Relaxed structures from a DFT study of Mn on Al's site at the I1 stacking fault on (0001) in AlN (P63mc)

They can include metastable forms and reference structures, such as a clean host or a free molecule. Learned potentials proposed many of the starting structures, and made any amorphous part.

A guest at one site (Al131MnN132, charge -1, net moment 5 μB), relaxed in r2SCAN:
264
Lattice="9.3213 -5.3817 0 0 10.7633 0 -1.5536 0.8969 27.4203" pbc="T T T"
N 4.661 -2.691 1.869
N 7.768 -2.691 1.87
N 0 0 1.87
N 3.107 0 1.87
N 6.215 0 1.868
N 1.554 2.691 1.87
N 4.661 2.691 1.87
N 7.768 2.691 1.869
N 0 5.382 1.87
N 3.108 5.382 1.87
N 6.214 5.381 1.868
N 1.554 8.073 1.868
Al 3.107 -1.795 2.472
Al 6.214 -1.793 2.472
Al 1.554 0.897 2.473
Al 4.662 0.896 2.47
Al 7.767 0.897 2.472
Al 0 3.588 2.473
Al 3.107 3.588 2.473
Al 6.215 3.588 2.472
Al 1.554 6.28 2.47
Al 4.662 6.279 2.472
Al 7.767 6.278 2.47
Al 0 8.968 2.472
N 6.213 -1.793 4.361
N 1.554 0.896 4.362
N 4.663 0.895 4.358
N 7.766 0.898 4.361
N 0 3.588 4.362
N 3.108 3.588 4.362
N 6.216 3.589 4.361
N 1.554 6.282 4.358
N 4.663 6.279 4.361
N 7.765 6.277 4.358
N 0 8.967 4.361
N 3.107 8.967 4.361
Al 4.661 -2.691 4.969
Al 7.765 -2.693 4.963
Al 3.11 -0.001 4.963
Al 6.215 0 4.97
Al 1.554 2.691 4.973
Al 4.663 2.689 4.963
Al 7.768 2.691 4.969
Al 0.001 5.385 4.963
Al 3.107 5.385 4.963
Al 6.214 5.381 4.97
Al 1.554 8.073 4.97
Al -0.003 10.762 4.963
N 7.759 -2.697 6.845
N 3.117 -0.005 6.845
N 4.67 2.684 6.845
N 0.001 5.393 6.845
N 3.106 5.393 6.845
N -0.01 10.759 6.845
N 4.661 -2.691 6.858
N 6.218 -0.002 6.862
N 1.554 2.691 6.861
N 7.768 2.691 6.858
N 6.211 5.38 6.862
N 1.554 8.076 6.862
Al 7.769 -4.484 7.461
Al 3.109 -1.792 7.466
Al 6.215 -1.797 7.466
Al 1.554 0.884 7.462
Al 4.66 0.897 7.461
Al 7.771 0.897 7.466
Al -0.011 3.594 7.462
Al 3.118 3.594 7.462
Al 6.213 3.585 7.466
Al 1.554 6.277 7.461
Al 4.658 6.279 7.466
Al -0.002 8.972 7.466
N 1.554 0.746 9.305
N -0.131 3.663 9.305
N 3.238 3.663 9.305
N 7.767 -4.485 9.358
N 6.192 -1.792 9.361
N 4.661 0.897 9.358
N 7.755 0.915 9.361
N 6.236 3.59 9.361
N 1.554 6.279 9.358
N 4.673 6.296 9.361
N -0.009 8.949 9.361
N 3.116 8.949 9.361
Al 7.761 -2.681 9.948
Al 3.102 -0.011 9.948
Al 6.213 0 9.947
Al 4.667 2.701 9.948
Al -0.012 5.382 9.948
Al 3.119 5.382 9.948
Al 6.215 5.382 9.947
Al 1.554 8.071 9.947
Al 0.005 10.753 9.948
Al 4.661 -2.691 9.957
Mn 1.554 2.691 9.96
Al 7.768 2.691 9.957
N 4.661 -2.691 11.861
N 7.763 -2.688 11.859
N 3.107 -0.005 11.859
N 6.212 0.001 11.854
N 4.665 2.693 11.859
N 7.768 2.691 11.861
N -0.004 5.384 11.859
N 3.112 5.384 11.859
N 6.216 5.383 11.854
N 1.554 8.07 11.854
N 0 10.758 11.859
N 1.554 2.691 12.02
Al 7.773 -4.482 12.436
Al 6.214 -1.792 12.44
Al 4.656 0.9 12.436
Al 7.766 0.896 12.44
Al 6.214 3.59 12.44
Al 1.554 6.273 12.436
Al 4.662 6.278 12.44
Al 0.002 8.968 12.44
Al 3.106 8.968 12.44
Al 1.554 0.899 12.459
Al 0.002 3.587 12.459
Al 3.105 3.587 12.459
N 7.77 -4.484 14.359
N 6.211 -1.791 14.361
N 1.554 0.88 14.388
N 4.659 0.898 14.359
N 7.763 0.898 14.361
N -0.015 3.596 14.388
N 3.122 3.596 14.388
N 6.218 3.591 14.361
N 1.554 6.276 14.359
N 4.665 6.28 14.361
N 0.001 8.965 14.361
N 3.106 8.965 14.361
Al 6.217 -3.585 14.953
Al 4.657 -0.896 14.953
Al 7.761 -0.893 14.963
Al 0.003 1.795 14.957
Al 3.104 1.795 14.956
Al 6.211 1.797 14.953
Al 1.554 4.481 14.957
Al 4.668 4.489 14.963
Al 7.772 4.486 14.953
Al -0.001 7.171 14.953
Al 3.108 7.171 14.953
Al 1.554 9.858 14.963
N 6.215 -3.586 16.858
N 4.659 -0.897 16.858
N 7.762 -0.894 16.866
N -0.001 1.793 16.863
N 3.108 1.793 16.863
N 6.213 1.795 16.858
N 1.554 4.486 16.863
N 4.667 4.488 16.866
N 7.77 4.485 16.858
N -0.001 7.174 16.858
N 3.108 7.174 16.858
N 1.554 9.86 16.866
Al 7.768 -4.485 17.441
Al 6.212 -1.793 17.442
Al 1.554 0.895 17.438
Al 4.66 0.897 17.441
Al 7.766 0.899 17.442
Al -0.002 3.589 17.438
Al 3.109 3.589 17.438
Al 6.217 3.588 17.442
Al 1.554 6.278 17.441
Al 4.663 6.28 17.442
Al -0.001 8.967 17.442
Al 3.108 8.967 17.442
N 3.108 -1.795 19.344
N 6.213 -1.794 19.344
N 1.554 0.896 19.342
N 4.662 0.896 19.343
N 7.768 0.898 19.344
N -0.001 3.588 19.342
N 3.108 3.588 19.342
N 6.215 3.587 19.344
N 1.554 6.28 19.343
N 4.661 6.28 19.344
N 7.767 6.278 19.343
N -0.001 8.969 19.344
Al 6.214 -3.588 19.929
Al 1.554 -0.897 19.927
Al 4.661 -0.897 19.929
Al 7.768 -0.897 19.927
Al 0 1.794 19.926
Al 3.107 1.794 19.926
Al 6.214 1.794 19.929
Al 1.554 4.484 19.926
Al 4.661 4.485 19.927
Al 7.768 4.485 19.929
Al 0 7.175 19.929
Al 3.107 7.175 19.929
N 6.214 -3.588 21.828
N 1.554 -0.897 21.827
N 4.661 -0.897 21.828
N 7.768 -0.897 21.827
N 0 1.794 21.826
N 3.107 1.794 21.826
N 6.214 1.794 21.828
N 1.554 4.485 21.826
N 4.661 4.485 21.827
N 7.768 4.485 21.828
N 0 7.175 21.828
N 3.107 7.175 21.828
Al 7.768 -4.485 22.417
Al 3.107 -1.794 22.417
Al 6.214 -1.794 22.417
Al 1.554 0.897 22.415
Al 4.66 0.897 22.417
Al 7.768 0.897 22.417
Al 0 3.588 22.416
Al 3.107 3.588 22.415
Al 6.214 3.588 22.417
Al 1.554 6.278 22.417
Al 4.661 6.278 22.417
Al 0 8.969 22.417
N 7.768 -4.485 24.314
N 3.107 -1.794 24.314
N 6.214 -1.794 24.314
N 1.554 0.897 24.313
N 4.661 0.897 24.314
N 7.768 0.897 24.314
N 0 3.588 24.313
N 3.107 3.588 24.313
N 6.214 3.588 24.314
N 1.554 6.278 24.314
N 4.661 6.278 24.314
N 0 8.969 24.314
Al 6.214 -3.588 24.907
Al 1.554 -0.897 24.907
Al 4.661 -0.897 24.907
Al 7.768 -0.897 24.907
Al 0 1.794 24.907
Al 3.107 1.794 24.907
Al 6.214 1.794 24.907
Al 1.554 4.484 24.907
Al 4.661 4.484 24.907
Al 7.768 4.485 24.907
Al 0 7.175 24.907
Al 3.107 7.175 24.907
N 6.214 -3.588 26.801
N 1.554 -0.897 26.801
N 4.661 -0.897 26.801
N 7.768 -0.897 26.801
N 0 1.794 26.801
N 3.107 1.794 26.801
N 6.214 1.794 26.801
N 1.554 4.485 26.801
N 4.661 4.484 26.801
N 7.768 4.485 26.801
N 0 7.175 26.801
N 3.107 7.176 26.801
Al 7.768 -4.485 27.399
Al 3.107 -1.794 27.398
Al 6.214 -1.794 27.399
Al 1.554 0.897 27.399
Al 4.661 0.897 27.398
Al 7.768 0.897 27.399
Al 0 3.588 27.399
Al 3.107 3.588 27.399
Al 6.214 3.588 27.398
Al 1.554 6.278 27.399
Al 4.66 6.278 27.398
Al 0 8.97 27.398

A guest at one site (Al131MnN132, charge -1, net moment 5 μB), relaxed in r2SCAN:
264
Lattice="9.3213 -5.3817 0 0 10.7633 0 -1.5536 0.8969 27.4203" pbc="T T T"
N 4.661 -2.691 1.877
N 7.768 -2.691 1.879
N 0.001 0 1.877
N 3.108 0 1.875
N 6.214 0 1.877
N 1.554 2.69 1.877
N 4.661 2.69 1.877
N 7.768 2.691 1.879
N 0 5.381 1.879
N 3.108 5.381 1.879
N 6.215 5.381 1.879
N 1.554 8.072 1.877
Al 7.769 -4.485 2.467
Al 3.108 -1.794 2.466
Al 6.214 -1.794 2.466
Al 1.554 0.896 2.466
Al 4.661 0.896 2.466
Al 7.768 0.897 2.467
Al 0.001 3.587 2.467
Al 3.108 3.587 2.466
Al 6.214 3.587 2.467
Al 1.554 6.279 2.467
Al 4.661 6.279 2.467
Al 0.001 8.97 2.466
N 7.768 -4.485 4.365
N 3.108 -1.794 4.364
N 6.215 -1.794 4.364
N 1.554 0.897 4.364
N 4.661 0.897 4.364
N 7.768 0.897 4.365
N 0.001 3.587 4.365
N 3.108 3.587 4.364
N 6.214 3.587 4.365
N 1.554 6.279 4.365
N 4.661 6.279 4.365
N 0.001 8.969 4.364
Al 4.661 -2.691 4.958
Al 7.768 -2.691 4.957
Al 0.001 0 4.958
Al 3.108 0 4.958
Al 6.214 0 4.958
Al 1.554 2.691 4.958
Al 4.661 2.69 4.958
Al 7.768 2.691 4.957
Al 0 5.381 4.958
Al 3.108 5.381 4.957
Al 6.215 5.381 4.958
Al 1.554 8.073 4.958
N 4.661 -2.691 6.853
N 7.768 -2.691 6.853
N 0 0 6.853
N 3.108 0 6.853
N 6.215 0 6.853
N 1.554 2.691 6.853
N 4.661 2.69 6.853
N 7.768 2.691 6.852
N 0 5.381 6.853
N 3.108 5.381 6.852
N 6.215 5.381 6.853
N 1.554 8.073 6.853
Al 6.215 -1.794 7.45
Al 1.554 0.897 7.45
Al 7.768 0.897 7.45
Al 6.214 3.587 7.45
Al 1.554 6.279 7.45
Al 4.661 6.278 7.45
Al 7.768 -4.485 7.451
Al 3.108 -1.794 7.451
Al 4.661 0.897 7.451
Al 0 3.588 7.451
Al 3.108 3.588 7.451
Al 0 8.969 7.451
N 7.768 -4.485 9.343
N 3.108 -1.794 9.343
N 6.215 -1.794 9.342
N 1.554 0.897 9.342
N 4.662 0.896 9.343
N 7.768 0.897 9.342
N 0 3.588 9.343
N 3.108 3.588 9.343
N 6.214 3.587 9.342
N 1.554 6.279 9.342
N 4.661 6.278 9.342
N 0 8.969 9.343
Al 4.663 -2.691 9.944
Al 7.768 -2.691 9.945
Al 0.001 0 9.945
Al 3.107 0 9.945
Al 6.216 -0.001 9.944
Al 1.554 2.69 9.945
Al 4.661 2.691 9.945
Al 7.767 2.69 9.944
Al 0.001 5.383 9.944
Al 3.107 5.383 9.944
Al 6.214 5.38 9.944
Al 1.554 8.072 9.945
N 4.665 -2.692 11.834
N 7.769 -2.691 11.835
N 0.001 0 11.834
N 3.107 0 11.834
N 6.217 -0.003 11.834
N 1.554 2.69 11.834
N 4.66 2.69 11.835
N 7.764 2.69 11.834
N 0.001 5.385 11.834
N 3.107 5.385 11.834
N 6.212 5.379 11.834
N 1.554 8.073 11.835
Al 3.111 -1.794 12.437
Al 6.217 -1.795 12.444
Al 1.554 0.897 12.446
Al 4.663 0.894 12.437
Al 7.768 0.897 12.442
Al 0.002 3.59 12.437
Al 3.106 3.59 12.437
Al 6.212 3.586 12.444
Al 1.554 6.281 12.444
Al 4.661 6.278 12.442
Al 7.766 6.276 12.437
Al -0.003 8.969 12.437
N 3.117 -1.798 14.331
N 6.218 -1.796 14.347
N 1.554 0.897 14.345
N 4.669 0.89 14.331
N 7.768 0.897 14.343
N 0.002 3.598 14.331
N 3.106 3.598 14.331
N 6.211 3.585 14.347
N 1.554 6.283 14.347
N 4.661 6.278 14.343
N 7.76 6.272 14.331
N -0.009 8.965 14.331
Al 4.66 -0.897 14.957
Al 7.771 -0.897 14.962
Al -0.01 1.8 14.959
Al 3.118 1.8 14.959
Al 6.213 1.791 14.962
Al 1.554 4.484 14.957
Al 4.658 4.485 14.962
Al 7.769 4.485 14.957
Al -0.001 7.178 14.962
Al 3.109 7.178 14.962
Al 6.216 7.172 14.962
Al 1.554 9.854 14.959
N -0.129 1.868 16.803
N 3.237 1.868 16.803
N 1.554 9.716 16.803
N 4.662 -0.898 16.854
N 7.756 -0.879 16.857
N 6.236 1.796 16.857
N 1.554 4.485 16.854
N 4.674 4.502 16.857
N 7.767 4.484 16.854
N -0.009 7.155 16.857
N 3.117 7.156 16.857
N 6.193 7.177 16.857
Al 7.761 -4.476 17.443
Al 6.214 -1.794 17.443
Al 4.668 0.906 17.443
Al -0.011 3.589 17.443
Al 3.119 3.589 17.443
Al 6.215 3.588 17.443
Al 1.554 6.277 17.443
Al 0.005 8.958 17.443
Al 3.103 8.958 17.443
Mn 1.554 0.896 17.463
Al 7.768 0.897 17.452
Al 4.661 6.278 17.452
N 6.213 -1.793 19.35
N 4.666 0.898 19.354
N 7.768 0.897 19.356
N -0.004 3.591 19.354
N 3.111 3.591 19.354
N 6.216 3.588 19.35
N 1.554 6.276 19.351
N 4.661 6.278 19.356
N 7.763 6.28 19.354
N -0.001 8.964 19.354
N 3.108 8.964 19.354
N 1.554 0.897 19.532
Al 6.214 -3.587 19.936
Al 4.656 -0.895 19.933
Al 7.767 -0.897 19.936
Al 6.215 1.795 19.936
Al 1.554 4.479 19.933
Al 4.662 4.484 19.936
Al 7.773 4.487 19.933
Al 0.001 7.174 19.936
Al 3.107 7.174 19.936
Al -0.002 1.795 19.954
Al 3.109 1.795 19.954
Al 1.554 9.864 19.954
N 6.211 -3.586 21.842
N 4.66 -0.897 21.842
N 7.765 -0.895 21.842
N 6.218 1.795 21.842
N 1.554 4.484 21.842
N 4.664 4.487 21.842
N 7.769 4.485 21.842
N 0 7.171 21.842
N 3.108 7.171 21.842
N -0.019 1.805 21.866
N 3.127 1.805 21.866
N 1.554 9.843 21.866
Al 6.213 -1.793 22.423
Al 1.554 0.897 22.389
Al 4.666 0.897 22.429
Al 7.768 0.897 22.423
Al -0.003 3.592 22.429
Al 3.111 3.592 22.429
Al 6.216 3.588 22.423
Al 1.554 6.277 22.423
Al 4.661 6.278 22.423
Al 7.763 6.279 22.429
Al -0.002 8.964 22.429
Al 3.109 8.964 22.429
N 3.112 -1.797 24.333
N 6.216 -1.795 24.328
N 1.554 0.897 24.315
N 4.666 0.894 24.333
N 7.768 0.897 24.328
N 0 3.593 24.333
N 3.108 3.593 24.333
N 6.214 3.587 24.328
N 1.554 6.28 24.328
N 4.661 6.278 24.328
N 7.764 6.276 24.333
N -0.004 8.967 24.333
Al 6.214 -3.588 24.912
Al 1.554 -0.894 24.9
Al 4.663 -0.898 24.913
Al 7.768 -0.896 24.912
Al 0.003 1.792 24.9
Al 3.105 1.792 24.9
Al 6.216 1.794 24.912
Al 1.554 4.486 24.913
Al 4.662 4.485 24.912
Al 7.766 4.484 24.913
Al 0 7.174 24.912
Al 3.108 7.174 24.912
N 6.214 -3.587 26.814
N 1.554 -0.897 26.808
N 4.662 -0.898 26.815
N 7.767 -0.897 26.814
N 0.001 1.794 26.808
N 3.107 1.793 26.808
N 6.216 1.794 26.814
N 1.554 4.485 26.815
N 4.662 4.485 26.814
N 7.768 4.484 26.815
N 0.001 7.174 26.814
N 3.107 7.174 26.814
Al 3.106 -1.794 27.396
Al 6.214 -1.794 27.4
Al -1.552 0.897 27.396
Al 1.554 0.897 27.393
Al 4.66 0.897 27.396
Al 0 3.586 27.396
Al 3.108 3.586 27.396
Al 6.215 3.588 27.4
Al -1.553 6.278 27.4
Al 1.554 6.278 27.4
Al 4.661 6.278 27.4
Al 0.002 8.97 27.396

A guest at one site (Al131MnN132, charge -1, net moment 5 μB), relaxed in r2SCAN:
264
Lattice="9.3213 -5.3817 0 0 10.7633 0 -1.5536 0.8969 27.4203" pbc="T T T"
Mn 0.001 0 0.006
N 4.66 -2.69 1.894
N 7.765 -2.687 1.897
N 3.113 0.002 1.897
N 6.215 0 1.899
N 1.558 2.694 1.897
N 4.663 2.692 1.894
N 7.768 2.686 1.897
N 0.001 5.38 1.894
N 3.108 5.382 1.899
N 6.21 5.384 1.897
N 1.555 8.068 1.897
N 0.001 0 2.075
Al 7.767 -4.483 2.497
Al 3.103 -1.791 2.476
Al 6.214 -1.794 2.479
Al 1.556 0.898 2.497
Al 4.662 0.898 2.479
Al 7.769 0.896 2.479
Al 0.001 3.583 2.476
Al 3.109 3.588 2.479
Al 6.22 3.591 2.476
Al 1.554 6.278 2.479
Al 4.661 6.28 2.479
Al 0.001 8.967 2.497
N 7.749 -4.473 4.409
N 3.107 -1.793 4.385
N 6.212 -1.791 4.385
N 1.574 0.908 4.409
N 4.665 0.899 4.385
N 7.768 0.893 4.385
N 0.001 3.587 4.385
N 3.111 3.59 4.385
N 6.216 3.588 4.385
N 1.555 6.275 4.385
N 4.658 6.28 4.385
N 0.001 8.947 4.409
Al 0.001 0 4.931
Al 4.66 -2.69 4.965
Al 7.765 -2.687 4.972
Al 3.113 0.001 4.972
Al 6.215 0 4.966
Al 1.557 2.695 4.972
Al 4.662 2.692 4.965
Al 7.766 2.686 4.972
Al 0.001 5.38 4.966
Al 3.108 5.382 4.966
Al 6.21 5.383 4.972
Al 1.556 8.068 4.972
N 4.662 -2.691 6.871
N 7.768 -2.686 6.875
N 0.001 0 6.857
N 3.112 -0.002 6.875
N 6.215 0 6.871
N 1.554 2.696 6.875
N 4.66 2.69 6.871
N 7.764 2.688 6.875
N 0.001 5.383 6.871
N 3.108 5.382 6.871
N 6.21 5.379 6.875
N 1.558 8.07 6.875
Al 7.771 -4.486 7.443
Al 1.552 0.896 7.443
Al 0.001 8.972 7.443
Al 3.109 -1.795 7.455
Al 6.214 -1.793 7.455
Al 4.662 0.897 7.455
Al 7.768 0.896 7.455
Al 0.001 3.59 7.455
Al 3.108 3.589 7.455
Al 6.213 3.587 7.455
Al 1.554 6.278 7.455
Al 4.66 6.279 7.455
N 7.769 -4.485 9.35
N 3.108 -1.794 9.357
N 6.214 -1.793 9.357
N 1.554 0.897 9.35
N 4.662 0.898 9.357
N 7.768 0.896 9.357
N 0.001 3.589 9.357
N 3.109 3.588 9.357
N 6.214 3.587 9.357
N 1.554 6.278 9.357
N 4.66 6.279 9.357
N 0.001 8.97 9.35
Al 4.661 -2.691 9.942
Al 7.768 -2.692 9.938
Al 0 0 9.936
Al 3.107 0.001 9.938
Al 6.215 0 9.942
Al 1.554 2.69 9.938
Al 4.661 2.691 9.942
Al 7.769 2.691 9.938
Al 0.001 5.381 9.942
Al 3.108 5.382 9.942
Al 6.216 5.382 9.938
Al 1.553 8.073 9.938
N 4.661 -2.691 11.842
N 7.768 -2.691 11.839
N 0 0 11.838
N 3.107 0 11.839
N 6.215 0 11.841
N 1.554 2.69 11.839
N 4.661 2.691 11.842
N 7.769 2.691 11.839
N 0 5.382 11.841
N 3.108 5.382 11.841
N 6.215 5.382 11.839
N 1.554 8.073 11.839
Al 7.769 -4.485 12.428
Al 3.107 -1.794 12.429
Al 6.215 -1.794 12.43
Al 1.554 0.897 12.428
Al 4.661 0.897 12.43
Al 7.768 0.897 12.43
Al 0 3.587 12.429
Al 3.107 3.588 12.43
Al 6.215 3.588 12.429
Al 1.554 6.279 12.43
Al 4.662 6.278 12.43
Al 0 8.97 12.428
N 7.768 -4.485 14.339
N 3.107 -1.794 14.339
N 6.215 -1.794 14.34
N 1.554 0.897 14.339
N 4.661 0.897 14.34
N 7.768 0.897 14.34
N 0 3.588 14.339
N 3.107 3.588 14.34
N 6.215 3.588 14.339
N 1.554 6.279 14.34
N 4.661 6.278 14.34
N 0 8.97 14.339
Al 6.215 -3.588 14.945
Al 1.554 -0.897 14.945
Al 4.661 -0.897 14.945
Al 7.768 -0.897 14.945
Al 0 1.794 14.945
Al 3.107 1.794 14.945
Al 6.214 1.794 14.945
Al 1.554 4.485 14.945
Al 4.661 4.485 14.945
Al 7.768 4.485 14.945
Al 0 7.176 14.945
Al 3.108 7.176 14.945
N 6.215 -3.588 16.839
N 1.554 -0.897 16.839
N 4.661 -0.897 16.839
N 7.768 -0.897 16.839
N 0 1.794 16.839
N 3.107 1.794 16.839
N 6.214 1.794 16.839
N 1.554 4.485 16.839
N 4.661 4.485 16.839
N 7.768 4.485 16.839
N 0.001 7.176 16.839
N 3.108 7.175 16.839
Al 7.768 -4.485 17.437
Al 3.108 -1.794 17.435
Al 6.215 -1.794 17.437
Al 1.554 0.897 17.437
Al 4.661 0.897 17.436
Al 7.768 0.897 17.435
Al 0.001 3.588 17.437
Al 3.107 3.588 17.435
Al 6.215 3.588 17.437
Al 1.554 6.279 17.436
Al 4.661 6.279 17.437
Al 0 8.969 17.437
N 7.768 -4.485 19.329
N 3.108 -1.794 19.327
N 6.214 -1.794 19.329
N 1.554 0.897 19.329
N 4.661 0.897 19.328
N 7.768 0.898 19.327
N 0.001 3.588 19.329
N 3.107 3.588 19.327
N 6.215 3.588 19.329
N 1.554 6.279 19.328
N 4.661 6.279 19.329
N 0 8.969 19.329
Al 6.215 -3.588 19.931
Al 1.555 -0.897 19.929
Al 4.66 -0.897 19.93
Al 7.768 -0.896 19.929
Al 0 1.794 19.931
Al 3.108 1.795 19.93
Al 6.215 1.793 19.93
Al 1.555 4.485 19.93
Al 4.66 4.484 19.929
Al 7.768 4.485 19.931
Al 0 7.175 19.93
Al 3.107 7.176 19.93
N 6.214 -3.587 21.821
N 1.557 -0.898 21.817
N 4.659 -0.896 21.82
N 7.768 -0.894 21.817
N 0.001 1.794 21.821
N 3.109 1.795 21.82
N 6.215 1.792 21.82
N 1.556 4.486 21.82
N 4.659 4.483 21.817
N 7.768 4.484 21.821
N 0 7.174 21.82
N 3.106 7.177 21.82
Al 7.768 -4.485 22.433
Al 3.108 -1.794 22.428
Al 6.215 -1.791 22.422
Al 1.556 0.895 22.422
Al 4.661 0.897 22.427
Al 7.768 0.898 22.428
Al 0 3.591 22.422
Al 3.107 3.588 22.428
Al 6.212 3.587 22.422
Al 1.554 6.279 22.427
Al 4.659 6.277 22.422
Al 0.003 8.969 22.422
N 7.768 -4.485 24.32
N 3.111 -1.796 24.321
N 6.216 -1.783 24.305
N 1.563 0.891 24.305
N 4.661 0.897 24.317
N 7.768 0.901 24.321
N -0.001 3.599 24.305
N 3.104 3.586 24.321
N 6.205 3.584 24.305
N 1.554 6.279 24.317
N 4.653 6.272 24.305
N 0.01 8.965 24.305
Al 6.204 -3.581 24.923
Al 1.553 -0.896 24.92
Al 4.664 -0.896 24.925
Al 7.768 -0.898 24.92
Al 0.012 1.8 24.923
Al 3.107 1.791 24.925
Al 6.213 1.796 24.925
Al 1.551 4.485 24.925
Al 4.662 4.485 24.92
Al 7.768 4.472 24.923
Al 0.002 7.178 24.925
Al 3.109 7.173 24.925
N 6.085 -3.513 26.767
N 1.555 -0.897 26.817
N 4.649 -0.879 26.82
N 7.768 -0.896 26.817
N 3.129 1.796 26.82
N 6.206 1.774 26.82
N 0.13 1.869 26.767
N 7.769 4.335 26.766
N 1.567 4.503 26.82
N 4.661 4.484 26.817
N 0.01 7.156 26.82
N 3.086 7.178 26.82
Al 3.107 -1.793 27.407
Al 6.203 -1.793 27.407
Al 1.561 0.907 27.407
Al 4.661 0.897 27.415
Al 0.012 3.589 27.407
Al 3.109 3.588 27.407
Al 6.22 3.577 27.407
Al -1.553 6.278 27.407
Al 1.554 6.279 27.415
Al 4.655 6.288 27.407
Al -0.004 8.959 27.407
